Relaxed crystal structures

ScInS3 (Cmc21), relaxed in HSEsol:
{"group": "Cmc2_1", "cell": {"a": 3.846, "b": 19.327, "c": 6.279}, "sites": [["Sc", "4a", 0, 0.1713, 0], ["In", "4a", 0, 0.386, 0.0619], ["S", "4a", 0, 0.0647, 0.746], ["S", "4a", 0, 0.2734, 0.2679], ["S", "4a", 0, 0.3897, 0.682]]}

Sc2Se2S (C2/m), relaxed in HSE06:
{"group": "C2/m", "cell": {"a": 6.516, "b": 11.446, "c": 6.485, "beta": 107.12}, "sites": [["Sc", "2a", 0, 0, 0], ["Sc", "2d", 0, 0.5, 0.5], ["Sc", "4g", 0, 0.338, 0], ["Se", "8j", 0.2421, 0.1639, 0.2516], ["S", "4i", 0.2753, 0, 0.7686]]}

SmScSe3 (Cmcm), relaxed in HSE06:
{"group": "Cmcm", "cell": {"a": 3.922, "b": 12.704, "c": 9.668}, "sites": [["Sm", "4c", 0, 0.2526, 0.25], ["Sc", "4a", 0, 0, 0], ["Se", "4c", 0, 0.9183, 0.25], ["Se", "8f", 0, 0.3579, 0.5589]]}

SmScSe3 (Pnma), relaxed in HSE06:
{"group": "Pnma", "cell": {"a": 7.405, "b": 9.966, "c": 6.707}, "sites": [["Sm", "4c", 0.1057, 0.25, 0.9569], ["Sc", "4b", 0, 0, 0.5], ["Se", "4c", 0.4597, 0.25, 0.1398], ["Se", "8d", 0.3168, 0.0666, 0.6734]]}
